Relaxed point defects in ScVO4 (I41/a)

Each is one defect in a periodic cell, named by the atoms that it adds and removes. Nearby atoms may have rearranged, and its site needn't be the most stable one. Unless it was free, the lattice is the bulk crystal's, which may come from another functional.

One interstitial O atom (O65Sc16V16, charge -1, atomic moments summing to 0.9 μB), loosely relaxed in HSE06:
97
Lattice="-9.7023 0 0 0 -9.7023 0 -4.8512 -4.8512 10.6206" pbc="T T T"
O -6.104 -6.865 0.443
O -1.132 -1.899 0.418
O -1.208 -6.745 0.469
O -8.537 -5.294 0.475
O -1.96 -4.206 0.526
O -6.005 -1.948 0.477
O -8.574 -0.394 0.456
O -3.692 -0.403 0.457
O -3.958 -5.416 0.608
Sc -9.74 -8.466 1.332
Sc -4.86 -8.462 1.337
Sc -9.738 -3.657 1.275
Sc -4.857 -3.616 1.311
V -7.301 -1.191 1.313
V -2.435 -1.205 1.313
V -7.301 -6.059 1.364
V -2.476 -5.997 1.373
O -1.655 -9.665 2.205
O -6.532 -9.619 2.18
O -3.198 -7.378 2.194
O -8.106 -7.339 2.206
O -6.497 -4.783 2.203
O -3.183 -2.48 2.188
O -8.063 -2.446 2.207
O -1.625 -5.092 2.595
O -8.938 -9.668 3.11
O -4.1 -9.672 3.094
O -5.662 -7.303 3.093
O -8.911 -4.783 3.111
O -10.492 -2.519 3.095
O -5.627 -2.473 3.109
O -10.466 -7.441 3.184
O -4.092 -4.763 3.152
V -9.766 -6.053 3.946
V -9.715 -10.94 3.957
V -4.866 -10.92 3.989
Sc -7.321 -8.47 3.965
Sc -2.445 -8.498 3.962
V -4.867 -6.049 3.979
Sc -2.416 -3.662 4.03
Sc -7.292 -3.638 3.961
O -8.451 -11.693 4.85
O -10.963 -10.155 4.846
O -6.157 -10.122 4.803
O -8.472 -6.803 4.827
O -3.588 -11.702 4.858
O -3.614 -6.836 4.857
O -6.122 -5.269 4.863
O -10.888 -5.296 5.006
O -3.582 -9.272 5.715
O -6.107 -2.836 5.739
O -8.432 -9.249 5.781
O -11.026 -7.747 5.79
O -6.135 -7.693 5.751
O -8.403 -4.381 5.806
O -3.569 -4.43 5.778
O -10.975 -2.851 5.775
Sc -12.117 -10.903 6.622
Sc -7.29 -10.91 6.615
V -9.717 -8.472 6.631
V -4.857 -8.492 6.583
Sc -7.297 -6.063 6.635
V -9.699 -3.632 6.648
V -4.854 -3.638 6.61
Sc -12.121 -6.073 6.672
O -5.618 -9.803 7.353
O -4.057 -12.09 7.485
O -8.941 -12.046 7.51
O -10.439 -9.749 7.531
O -4.093 -7.26 7.531
O -8.952 -7.193 7.473
O -5.625 -4.891 7.492
O -10.481 -4.862 7.555
O -11.366 -12.061 8.437
O -6.504 -12.066 8.383
O -12.895 -9.758 8.392
O -11.336 -7.199 8.408
O -12.906 -4.912 8.432
O -8.056 -4.89 8.42
O -6.567 -7.16 8.453
O -7.978 -9.735 8.554
Sc -4.812 -10.97 9.222
V -12.133 -13.336 9.302
V -7.299 -13.312 9.277
Sc -9.723 -10.893 9.343
V -12.133 -8.471 9.264
Sc -9.704 -6.054 9.311
Sc -4.865 -6.053 9.292
V -7.241 -8.453 9.404
O -5.543 -9.129 9.723
O -13.428 -12.571 10.148
O -8.572 -12.552 10.137
O -10.871 -14.109 10.171
O -6.023 -14.05 10.154
O -10.896 -9.239 10.15
O -8.635 -7.682 10.158
O -13.293 -7.64 10.206

One interstitial O atom (O65Sc16V16, charge -2), loosely relaxed in HSE06:
97
Lattice="-9.7023 0 0 0 -9.7023 0 -4.8512 -4.8512 10.6206" pbc="T T T"
O -6.186 -6.893 0.425
O -1.165 -1.917 0.416
O -1.291 -6.679 0.483
O -8.526 -5.293 0.494
O -6.008 -1.969 0.467
O -8.592 -0.393 0.458
O -3.732 -0.364 0.457
O -4.056 -5.528 0.562
O -2.283 -4.11 0.77
Sc -9.735 -8.464 1.331
Sc -4.883 -8.444 1.342
Sc -9.931 -3.757 1.251
Sc -4.697 -3.637 1.253
V -7.31 -1.228 1.298
V -2.445 -1.143 1.294
V -7.311 -6.052 1.397
V -2.506 -5.902 1.393
O -6.529 -9.658 2.175
O -1.662 -9.613 2.188
O -8.116 -7.37 2.207
O -3.243 -7.301 2.249
O -6.392 -4.819 2.203
O -8.055 -2.463 2.206
O -3.213 -2.296 2.272
O -1.452 -5.076 2.622
O -8.942 -9.685 3.118
O -4.11 -9.598 3.113
O -5.691 -7.336 3.086
O -8.799 -4.838 3.119
O -3.946 -4.751 3.065
O -10.486 -2.512 3.102
O -5.597 -2.505 3.101
O -10.459 -7.447 3.188
V -4.836 -10.923 3.945
V -9.745 -6.058 3.937
V -4.82 -6.047 3.867
Sc -7.239 -3.646 3.922
V -9.705 -10.951 3.974
Sc -7.31 -8.499 3.959
Sc -2.457 -8.469 3.954
Sc -2.362 -3.657 4.035
O -6.133 -10.169 4.79
O -10.956 -10.14 4.846
O -8.457 -6.842 4.831
O -3.624 -6.796 4.83
O -6.023 -5.291 4.805
O -8.435 -11.72 4.85
O -3.58 -11.673 4.865
O -10.84 -5.277 5.023
O -3.58 -9.236 5.734
O -6.097 -2.879 5.744
O -8.41 -9.282 5.78
O -11.037 -7.733 5.78
O -6.129 -7.728 5.769
O -8.355 -4.412 5.803
O -3.53 -4.406 5.781
O -10.953 -2.836 5.766
Sc -12.119 -10.894 6.621
Sc -7.27 -10.941 6.606
V -9.709 -8.475 6.596
V -4.858 -8.499 6.621
V -9.672 -3.654 6.614
V -4.833 -3.649 6.619
Sc -12.114 -6.06 6.678
Sc -7.279 -6.103 6.655
O -5.626 -9.836 7.358
O -8.956 -7.207 7.443
O -8.935 -12.069 7.491
O -4.066 -12.075 7.475
O -10.428 -9.742 7.51
O -4.09 -7.232 7.525
O -5.615 -4.916 7.486
O -10.466 -4.85 7.545
O -6.509 -12.085 8.384
O -11.392 -12.05 8.439
O -12.903 -9.73 8.371
O -11.339 -7.172 8.401
O -12.914 -4.882 8.428
O -8.046 -4.922 8.413
O -6.56 -7.2 8.474
O -7.96 -9.75 8.611
Sc -4.84 -10.908 9.214
V -12.167 -13.309 9.323
V -7.321 -13.324 9.269
Sc -9.737 -10.897 9.334
V -12.136 -8.45 9.26
Sc -9.714 -6.051 9.316
Sc -4.878 -6.069 9.302
V -7.199 -8.5 9.489
O -5.568 -9.161 9.817
O -13.501 -12.561 10.134
O -8.618 -12.589 10.097
O -10.902 -9.236 10.122
O -8.65 -7.635 10.12
O -10.908 -14.11 10.17
O -6.059 -14.051 10.179
O -13.304 -7.632 10.19

One V vacancy (O64Sc16V15, charge +3), loosely relaxed in HSE06:
95
Lattice="-9.7023 0 0 0 -9.7023 0 -4.8512 -4.8512 10.6206" pbc="T T T"
O -8.483 -5.286 0.406
O -1.141 -2.024 0.426
O -1.132 -6.88 0.501
O -5.996 -6.846 0.498
O -3.595 -5.319 0.49
O -6.014 -2.032 0.504
O -8.57 -0.471 0.494
O -3.709 -0.487 0.515
Sc -4.852 -8.534 1.349
V -7.256 -6.046 1.349
Sc -4.817 -3.659 1.318
Sc -9.65 -3.624 1.303
V -2.406 -1.277 1.326
V -7.284 -1.232 1.349
Sc -9.692 -8.551 1.371
V -2.402 -6.159 1.377
O -1.647 -9.75 2.244
O -6.512 -9.643 2.188
O -3.198 -7.419 2.194
O -8.079 -7.297 2.221
O -6.449 -4.769 2.186
O -3.147 -2.579 2.173
O -8.04 -2.443 2.283
O -1.457 -4.981 2.353
O -10.551 -7.435 3.128
O -5.597 -7.323 3.087
O -8.822 -4.79 3.088
O -3.984 -4.84 3.103
O -10.443 -2.541 3.139
O -4.141 -9.727 3.162
O -8.923 -9.601 3.22
O -5.598 -2.47 3.173
V -9.986 -5.926 3.682
Sc -7.173 -8.482 3.838
V -9.733 -10.917 4.006
Sc -2.485 -8.618 4.022
V -4.791 -6.077 3.977
Sc -7.254 -3.64 4
Sc -2.436 -3.588 4.004
V -4.928 -10.916 4.104
O -8.508 -6.86 4.739
O -3.61 -11.76 4.911
O -11.036 -10.213 4.878
O -6.275 -10.151 4.9
O -3.577 -6.873 4.859
O -10.949 -5.349 4.895
O -6.047 -5.273 4.865
O -8.513 -11.532 5.023
O -3.759 -9.353 5.734
O -6.192 -7.749 5.744
O -8.371 -4.388 5.779
O -3.551 -4.448 5.81
O -10.972 -2.923 5.802
O -6.092 -2.87 5.809
O -11.249 -7.851 5.886
O -9.115 -8.521 6.144
O -8.863 -7.113 6.071
Sc -12.214 -10.993 6.569
Sc -7.043 -5.928 6.632
O -10.398 -8.597 6.691
V -4.929 -8.505 6.657
V -9.674 -3.665 6.654
V -4.787 -3.63 6.657
Sc -7.227 -11.048 6.788
Sc -12.137 -6.094 6.753
O -4.134 -7.232 7.513
O -10.414 -4.949 7.52
O -8.927 -12.12 7.591
O -4.054 -12.063 7.553
O -5.629 -9.781 7.589
O -5.567 -4.865 7.587
O -12.649 -9.663 8.276
O -6.655 -7.294 8.311
O -11.329 -12.005 8.433
O -8.171 -9.784 8.37
O -8.028 -5.003 8.437
O -6.482 -12.103 8.486
O -11.287 -7.15 8.506
O -12.866 -4.895 8.462
V -7.26 -13.422 9.305
V -12.12 -13.289 9.294
V -7.317 -8.556 9.258
V -12.032 -8.471 9.314
Sc -9.622 -11.042 9.423
Sc -4.853 -10.914 9.352
Sc -4.809 -6.102 9.352
Sc -9.752 -5.975 9.439
O -10.74 -9.308 10.088
O -8.573 -7.721 10.074
O -6.021 -14.158 10.21
O -10.871 -14.088 10.2
O -13.392 -12.579 10.181
O -8.505 -12.644 10.215
O -6.029 -9.289 10.174
O -13.368 -7.737 10.181

One V vacancy (O64Sc16V15, charge +2, atomic moments summing to 2.5 μB), loosely relaxed in HSE06:
95
Lattice="-9.7023 0 0 0 -9.7023 0 -4.8512 -4.8512 10.6206" pbc="T T T"
O -1.143 -2.017 0.392
O -1.122 -6.853 0.503
O -6.002 -6.771 0.492
O -8.534 -5.282 0.466
O -3.667 -5.261 0.49
O -5.995 -1.947 0.526
O -8.554 -0.454 0.485
O -3.673 -0.416 0.495
Sc -9.68 -3.648 1.336
Sc -4.824 -3.599 1.311
V -2.392 -1.244 1.302
Sc -9.681 -8.49 1.381
Sc -4.831 -8.461 1.354
V -2.394 -6.073 1.35
V -7.272 -6.001 1.357
V -7.277 -1.183 1.371
O -6.48 -4.692 2.149
O -1.607 -9.711 2.209
O -6.497 -9.568 2.176
O -8.066 -7.278 2.233
O -3.167 -7.348 2.207
O -3.166 -2.516 2.152
O -1.599 -4.859 2.266
O -8.06 -2.433 2.257
O -4.11 -9.669 3.124
O -5.582 -7.264 3.091
O -8.881 -4.791 3.128
O -4.04 -4.789 3.122
O -10.468 -2.517 3.09
O -5.609 -2.419 3.135
O -8.875 -9.6 3.191
O -10.469 -7.421 3.234
Sc -2.458 -8.553 3.947
Sc -7.175 -8.412 3.86
V -9.714 -10.912 3.951
V -9.644 -6.1 3.988
V -4.762 -6.05 4.01
Sc -7.273 -3.602 3.963
Sc -2.39 -3.644 3.969
V -4.9 -10.877 4.06
O -10.981 -10.173 4.82
O -3.598 -11.735 4.856
O -8.496 -11.604 4.94
O -6.256 -10.132 4.852
O -3.513 -6.854 4.855
O -8.382 -6.832 4.896
O -6.057 -5.244 4.854
O -10.864 -5.436 4.97
O -3.779 -9.349 5.693
O -6.082 -7.703 5.744
O -10.992 -2.905 5.748
O -8.364 -4.357 5.784
O -3.54 -4.449 5.76
O -6.087 -2.861 5.768
O -8.513 -9.134 6.021
O -11.318 -8.008 6.103
Sc -12.236 -10.962 6.548
Sc -7.123 -5.949 6.539
V -4.806 -3.668 6.613
V -9.682 -3.605 6.614
Sc -7.216 -11.078 6.734
V -4.901 -8.524 6.681
O -8.871 -8.248 6.762
Sc -12.09 -6.006 6.762
O -11.26 -8.956 6.992
O -4.069 -12.123 7.515
O -8.961 -12.037 7.535
O -5.709 -9.801 7.522
O -5.575 -4.929 7.51
O -10.413 -4.836 7.546
O -4.037 -7.28 7.555
O -6.668 -7.313 8.287
O -6.5 -12.138 8.445
O -11.345 -11.942 8.405
O -12.963 -9.786 8.371
O -8.023 -4.986 8.424
O -12.888 -4.865 8.44
O -8.149 -9.797 8.481
O -11.244 -7.007 8.482
V -12.09 -8.438 9.108
V -7.262 -13.419 9.313
V -12.124 -13.245 9.256
Sc -4.841 -10.885 9.321
V -7.321 -8.528 9.304
Sc -4.794 -6.089 9.327
Sc -9.635 -11.004 9.424
Sc -9.767 -5.924 9.446
O -10.845 -9.242 9.936
O -13.295 -7.734 10.126
O -8.593 -7.669 10.089
O -5.984 -14.143 10.178
O -10.881 -14.01 10.183
O -8.513 -12.601 10.198
O -13.376 -12.549 10.169
O -6.01 -9.271 10.173

One V vacancy (O64Sc16V15, charge -1), loosely relaxed in HSE06:
95
Lattice="-9.7023 0 0 0 -9.7023 0 -4.8512 -4.8512 10.6206" pbc="T T T"
O -8.541 -5.289 0.411
O -3.677 -5.302 0.447
O -6.056 -2.039 0.436
O -8.521 -0.479 0.444
O -5.959 -6.858 0.481
O -1.108 -6.843 0.502
O -1.174 -1.989 0.514
O -3.686 -0.468 0.466
Sc -9.679 -8.525 1.313
V -7.299 -6.117 1.289
V -2.381 -6.028 1.333
Sc -4.855 -3.669 1.331
V -7.3 -1.269 1.345
Sc -4.825 -8.504 1.367
Sc -9.701 -3.617 1.384
V -2.412 -1.178 1.379
O -8.037 -7.397 2.141
O -6.447 -9.737 2.206
O -1.654 -9.547 2.173
O -3.161 -7.274 2.215
O -6.53 -4.858 2.163
O -1.648 -4.718 2.165
O -8.054 -2.562 2.193
O -3.233 -2.447 2.225
O -8.932 -9.719 3.002
O -4.016 -9.626 3.066
O -5.575 -7.381 3.121
O -4.072 -4.799 3.08
O -5.651 -2.577 3.086
O -10.459 -7.286 3.228
O -8.966 -4.907 3.178
O -10.448 -2.313 3.249
V -4.831 -10.962 3.853
Sc -7.318 -8.617 4.009
Sc -2.439 -8.467 3.984
V -4.809 -6.085 3.954
Sc -7.327 -3.763 3.999
Sc -2.341 -3.543 3.966
V -9.594 -10.732 4.225
V -9.695 -6.118 4.2
O -3.595 -11.663 4.818
O -5.994 -10.247 4.821
O -8.297 -6.962 4.82
O -6.087 -5.364 4.833
O -3.519 -6.808 4.858
O -11.024 -5.126 4.869
O -8.535 -2.351 4.947
O -10.987 -9.982 4.952
O -8.39 -9.734 5.372
O -3.574 -9.207 5.756
O -6.105 -7.831 5.782
O -8.479 -4.641 5.774
O -3.661 -4.361 5.783
O -6.136 -2.947 5.797
O -11.055 -2.751 5.795
O -10.687 -7.251 5.871
Sc -7.358 -10.968 6.529
Sc -12.277 -10.941 6.548
V -9.698 -3.593 6.506
Sc -7.301 -6.182 6.593
V -4.833 -8.5 6.692
O -9.834 -7.983 6.734
Sc -12.142 -5.931 6.652
V -4.899 -3.663 6.714
O -8.948 -12.135 7.514
O -4.087 -12.035 7.532
O -5.603 -9.795 7.539
O -4.108 -7.164 7.509
O -9.039 -7.068 7.452
O -5.674 -4.96 7.54
O -10.521 -4.713 7.51
O -8.198 -9.789 8.346
O -12.745 -9.639 8.279
O -11.34 -11.888 8.436
O -6.556 -7.291 8.404
O -12.945 -4.821 8.398
O -6.497 -12.129 8.45
O -11.416 -7.108 8.481
O -8.056 -4.964 8.462
V -12.083 -13.264 9.219
V -7.364 -8.559 9.24
V -7.258 -13.41 9.299
Sc -4.868 -10.915 9.291
V -12.103 -8.431 9.304
Sc -9.72 -6.065 9.275
Sc -4.861 -6.1 9.278
Sc -9.626 -11.024 9.403
O -10.868 -14.075 10.115
O -10.8 -9.292 10.05
O -6.095 -9.313 10.13
O -8.572 -7.739 10.14
O -5.969 -14.144 10.169
O -13.337 -12.554 10.154
O -8.496 -12.61 10.211
O -13.463 -7.755 10.155

One V vacancy (O64Sc16V15, charge -2, atomic moments summing to 0.8 μB), loosely relaxed in HSE06:
95
Lattice="-9.7023 0 0 0 -9.7023 0 -4.8512 -4.8512 10.6206" pbc="T T T"
O -8.469 -0.47 0.407
O -3.641 -0.421 0.446
O -1.201 -6.857 0.488
O -6.091 -6.795 0.465
O -8.618 -5.273 0.495
O -3.796 -5.289 0.512
O -5.925 -2.002 0.503
O -1.082 -1.979 0.504
Sc -9.679 -8.525 1.293
Sc -4.879 -8.483 1.343
V -2.454 -6.019 1.323
V -7.244 -1.268 1.314
V -2.375 -1.204 1.327
V -7.36 -6.053 1.358
Sc -9.694 -3.588 1.38
Sc -4.793 -3.612 1.402
O -1.676 -9.582 2.146
O -6.481 -4.793 2.135
O -6.496 -9.681 2.189
O -8.092 -7.362 2.234
O -3.197 -7.274 2.232
O -1.62 -4.778 2.179
O -8.008 -2.541 2.171
O -3.162 -2.435 2.252
O -8.957 -9.752 2.981
O -4.082 -9.646 3.074
O -5.605 -7.364 3.106
O -8.87 -4.895 3.137
O -4.019 -4.768 3.111
O -5.613 -2.531 3.117
O -10.398 -2.43 3.21
O -10.481 -7.4 3.252
V -4.864 -10.927 3.942
V -4.776 -6.098 3.938
Sc -7.391 -8.627 4.021
Sc -2.501 -8.513 3.958
Sc -7.268 -3.736 4.036
Sc -2.329 -3.574 3.988
V -9.62 -6.154 4.058
V -9.627 -10.77 4.184
O -6.153 -10.228 4.78
O -11.114 -10.133 4.776
O -3.509 -6.831 4.84
O -6.024 -5.36 4.825
O -3.617 -11.698 4.851
O -8.424 -6.987 4.947
O -10.874 -5.382 4.946
O -8.52 -2.335 4.93
O -8.55 -9.699 5.398
O -3.785 -9.276 5.734
O -6.079 -7.798 5.806
O -8.328 -4.58 5.812
O -3.531 -4.392 5.762
O -6.117 -2.928 5.771
O -11.027 -2.841 5.767
O -11.202 -7.958 6.117
Sc -7.431 -10.94 6.524
V -9.62 -3.6 6.495
Sc -12.294 -10.909 6.564
V -4.837 -3.67 6.627
Sc -12.063 -5.942 6.741
V -4.903 -8.505 6.796
Sc -7.25 -6.184 6.768
O -11.184 -8.901 7.008
O -8.986 -12.082 7.507
O -4.129 -12.066 7.502
O -5.787 -9.848 7.452
O -3.843 -7.236 7.54
O -5.555 -4.951 7.503
O -10.366 -4.779 7.475
O -8.532 -7.223 7.884
O -13.08 -9.72 8.305
O -11.38 -11.873 8.421
O -8.284 -9.797 8.373
O -6.174 -7.332 8.362
O -12.858 -4.762 8.399
O -6.546 -12.09 8.488
O -11.29 -6.907 8.51
O -7.951 -4.812 8.49
V -12.135 -8.365 9.025
V -7.493 -8.413 9.066
V -12.099 -13.209 9.291
Sc -4.962 -10.812 9.271
Sc -9.559 -6.1 9.269
Sc -4.758 -6.092 9.264
V -7.231 -13.319 9.423
Sc -9.676 -10.996 9.389
O -10.913 -9.241 9.804
O -6.207 -9.268 10.011
O -10.842 -14.015 10.135
O -13.311 -7.749 10.125
O -5.901 -14.137 10.182
O -13.395 -12.52 10.183
O -8.562 -12.535 10.264
O -8.466 -7.733 10.296

One V vacancy (O64Sc16V15, charge -3), loosely relaxed in HSE06:
95
Lattice="-9.7023 0 0 0 -9.7023 0 -4.8512 -4.8512 10.6206" pbc="T T T"
O -8.456 -0.482 0.407
O -1.202 -6.87 0.499
O -6.093 -6.795 0.468
O -8.603 -5.282 0.508
O -3.8 -5.286 0.516
O -5.903 -2.005 0.495
O -1.06 -1.984 0.502
O -3.63 -0.41 0.452
Sc -9.674 -8.531 1.294
V -2.45 -6.007 1.326
Sc -9.677 -3.593 1.336
V -7.227 -1.277 1.304
V -2.35 -1.188 1.325
Sc -4.866 -8.478 1.358
V -7.349 -6.056 1.375
Sc -4.772 -3.597 1.412
O -6.454 -4.791 2.14
O -6.488 -9.687 2.181
O -1.666 -9.578 2.154
O -8.091 -7.376 2.23
O -1.608 -4.762 2.166
O -7.999 -2.552 2.154
O -3.192 -7.239 2.262
O -3.144 -2.403 2.262
O -8.955 -9.75 2.986
O -4.072 -9.609 3.105
O -5.628 -7.356 3.083
O -8.848 -4.906 3.132
O -4.004 -4.726 3.109
O -5.597 -2.509 3.112
O -10.383 -2.422 3.217
O -10.467 -7.384 3.259
V -4.797 -6.07 3.895
V -4.847 -10.903 3.951
Sc -7.392 -8.63 4.026
Sc -7.256 -3.723 4.038
Sc -2.324 -3.55 4.011
Sc -2.474 -8.455 4.088
V -9.607 -6.147 4.07
V -9.631 -10.765 4.194
O -6.162 -10.225 4.774
O -11.112 -10.126 4.788
O -3.577 -6.791 4.831
O -6.033 -5.347 4.807
O -3.609 -11.667 4.868
O -8.405 -6.985 4.947
O -10.874 -5.349 4.922
O -8.514 -2.337 4.932
O -8.547 -9.704 5.401
O -3.842 -9.259 5.743
O -6.109 -7.794 5.809
O -8.325 -4.585 5.803
O -3.514 -4.379 5.76
O -6.111 -2.927 5.771
O -11.012 -2.818 5.771
O -11.264 -7.903 6.065
Sc -7.426 -10.953 6.517
V -9.623 -3.594 6.49
Sc -12.284 -10.798 6.612
V -4.819 -3.675 6.625
Sc -12.025 -6.03 6.702
V -4.947 -8.5 6.82
Sc -7.242 -6.175 6.759
O -11.314 -8.926 7.058
O -8.981 -12.082 7.51
O -4.136 -12.084 7.518
O -5.828 -9.863 7.452
O -3.853 -7.242 7.526
O -5.548 -4.966 7.492
O -10.354 -4.779 7.464
O -8.504 -7.227 7.899
O -13.158 -9.773 8.349
O -11.378 -11.882 8.43
O -8.283 -9.804 8.389
O -6.151 -7.361 8.354
O -12.844 -4.782 8.4
O -6.557 -12.112 8.501
O -11.262 -6.905 8.495
O -7.951 -4.818 8.496
V -12.096 -8.404 8.926
V -7.494 -8.42 9.065
Sc -4.715 -6.128 9.248
V -12.102 -13.224 9.286
Sc -4.976 -10.833 9.275
Sc -9.56 -6.102 9.273
V -7.233 -13.335 9.442
Sc -9.684 -11.001 9.383
O -10.907 -9.261 9.771
O -6.204 -9.273 10.025
O -10.836 -14.02 10.134
O -13.282 -7.76 10.061
O -5.9 -14.155 10.191
O -13.398 -12.538 10.186
O -8.564 -12.535 10.279
O -8.456 -7.731 10.303

One V vacancy (O64Sc16V15, charge -4, atomic moments summing to 0.8 μB), loosely relaxed in HSE06:
95
Lattice="-9.7023 0 0 0 -9.7023 0 -4.8512 -4.8512 10.6206" pbc="T T T"
O -6.098 -6.852 0.428
O -1.252 -6.835 0.421
O -8.453 -0.438 0.409
O -3.61 -0.45 0.44
O -8.626 -5.294 0.532
O -3.762 -5.299 0.474
O -5.901 -1.976 0.474
O -1.046 -2.008 0.543
Sc -9.704 -8.491 1.27
Sc -4.847 -8.491 1.333
V -2.456 -5.998 1.324
V -7.234 -1.289 1.293
V -2.335 -1.184 1.345
V -7.351 -6.103 1.354
Sc -9.681 -3.652 1.422
Sc -4.849 -3.64 1.383
O -1.657 -4.71 2.143
O -8.029 -2.565 2.132
O -6.5 -9.74 2.212
O -1.665 -9.551 2.17
O -8.037 -7.439 2.164
O -3.213 -7.253 2.232
O -6.499 -4.888 2.239
O -3.186 -2.401 2.224
O -8.969 -9.704 3.016
O -10.442 -7.264 3.01
O -4.07 -9.6 3.065
O -5.634 -7.385 3.065
O -4.048 -4.743 3.077
O -5.643 -2.549 3.073
O -8.964 -4.95 3.231
O -10.432 -2.326 3.247
V -4.838 -10.927 3.866
V -4.851 -6.067 3.862
Sc -7.336 -8.652 4.035
Sc -2.353 -8.338 4.028
Sc -7.364 -3.788 4.022
Sc -2.323 -3.466 4.033
V -9.631 -10.711 4.232
V -9.769 -6.257 4.219
O -3.625 -11.625 4.828
O -6.068 -10.228 4.794
O -3.63 -6.762 4.799
O -6.076 -5.36 4.827
O -11.045 -9.994 4.874
O -8.351 -6.982 4.859
O -10.861 -4.945 4.916
O -8.539 -2.33 4.92
O -8.466 -9.687 5.421
O -10.934 -7.286 5.423
O -3.62 -9.188 5.78
O -6.052 -7.814 5.807
O -8.332 -4.584 5.825
O -3.562 -4.349 5.766
O -6.135 -2.931 5.759
O -11.076 -2.691 5.848
Sc -7.406 -10.985 6.53
Sc -12.008 -5.995 6.519
V -9.711 -3.635 6.456
Sc -7.16 -6.117 6.604
V -4.851 -3.64 6.637
Sc -12.184 -10.8 6.751
V -4.826 -8.528 6.771
O -9.028 -12.152 7.47
O -4.142 -12.046 7.512
O -5.819 -9.824 7.466
O -4.003 -7.149 7.462
O -5.567 -4.94 7.501
O -10.394 -4.844 7.465
O -8.553 -7.225 7.722
O -10.896 -9.738 7.854
O -6.565 -12.142 8.436
O -8.199 -9.861 8.397
O -13.239 -9.663 8.351
O -11.19 -7.15 8.368
O -6.423 -7.22 8.422
O -12.851 -4.878 8.448
O -11.446 -12.141 8.491
O -7.994 -4.88 8.495
V -11.92 -8.559 9.048
V -7.399 -8.53 9.14
Sc -9.854 -10.861 9.241
Sc -4.964 -10.882 9.223
Sc -4.729 -6.153 9.274
Sc -9.616 -6.046 9.285
V -12.149 -13.364 9.406
V -7.281 -13.35 9.4
O -13.219 -7.738 10.002
O -6.141 -9.253 10.07
O -5.954 -14.163 10.198
O -10.804 -14.143 10.199
O -8.596 -12.568 10.209
O -13.481 -12.542 10.177
O -8.498 -7.758 10.195
O -10.914 -9.225 10.259

One V vacancy (O64Sc16V15, charge -5), loosely relaxed in HSE06:
95
Lattice="-9.7023 0 0 0 -9.7023 0 -4.8512 -4.8512 10.6206" pbc="T T T"
O -6.112 -6.855 0.437
O -1.265 -6.846 0.41
O -8.435 -0.434 0.411
O -3.589 -0.425 0.439
O -8.637 -5.298 0.532
O -3.812 -5.302 0.483
O -5.889 -1.977 0.483
O -1.061 -1.98 0.532
Sc -9.701 -8.491 1.264
Sc -4.85 -8.49 1.327
V -2.467 -5.973 1.292
Sc -9.702 -3.64 1.321
V -7.233 -1.306 1.293
V -7.367 -6.108 1.36
Sc -4.85 -3.639 1.388
V -2.332 -1.171 1.361
O -1.657 -4.701 2.118
O -8.044 -2.579 2.118
O -6.486 -9.752 2.214
O -1.661 -9.529 2.169
O -8.039 -7.452 2.169
O -3.214 -7.228 2.214
O -6.494 -4.906 2.241
O -3.206 -2.373 2.242
O -8.966 -9.713 3.019
O -10.437 -7.267 3.018
O -4.062 -9.579 3.074
O -5.64 -7.4 3.074
O -4.041 -4.717 3.079
O -5.661 -2.56 3.079
O -8.948 -4.977 3.233
O -10.455 -2.299 3.233
V -4.848 -10.921 3.848
V -4.853 -6.058 3.848
Sc -7.327 -8.653 4.03
Sc -2.374 -8.327 4.029
Sc -7.373 -3.817 4.036
Sc -2.328 -3.459 4.035
V -9.641 -10.708 4.237
V -9.761 -6.271 4.236
O -3.646 -11.608 4.831
O -6.081 -10.236 4.772
O -3.619 -6.743 4.771
O -6.055 -5.372 4.832
O -11.06 -9.971 4.872
O -8.344 -7.009 4.872
O -10.834 -4.911 4.911
O -8.57 -2.367 4.911
O -8.474 -9.724 5.421
O -10.929 -7.256 5.42
O -11.084 -12.367 5.844
O -3.654 -9.156 5.816
O -6.049 -7.824 5.817
O -8.319 -4.613 5.844
O -3.552 -4.335 5.764
O -6.148 -2.943 5.762
V -9.702 -3.639 6.426
Sc -7.407 -11.01 6.537
Sc -11.996 -5.971 6.536
V -4.85 -3.639 6.636
Sc -12.221 -10.785 6.735
Sc -7.182 -6.195 6.736
V -4.85 -8.49 6.846
O -5.826 -9.872 7.428
O -3.875 -7.107 7.426
O -9.036 -12.143 7.454
O -4.154 -12.042 7.509
O -5.547 -4.937 7.51
O -10.369 -4.836 7.455
O -10.936 -9.718 7.852
O -8.466 -7.264 7.853
O -6.582 -12.137 8.441
O -8.22 -9.849 8.402
O -13.281 -9.621 8.359
O -6.12 -7.359 8.361
O -11.181 -7.131 8.401
O -12.819 -4.845 8.442
O -11.447 -12.11 8.5
O -7.956 -4.87 8.501
V -11.919 -8.55 9.035
V -7.482 -8.43 9.035
Sc -9.864 -10.865 9.243
Sc -5.03 -10.819 9.234
Sc -4.67 -6.161 9.235
Sc -9.539 -6.115 9.244
V -12.132 -13.344 9.424
V -7.27 -13.339 9.423
O -6.186 -9.242 10.04
O -13.215 -7.738 10.038
O -10.791 -14.131 10.199
O -5.929 -14.15 10.193
O -8.611 -12.552 10.198
O -13.473 -12.532 10.193
O -10.923 -9.225 10.253
O -8.476 -7.755 10.255
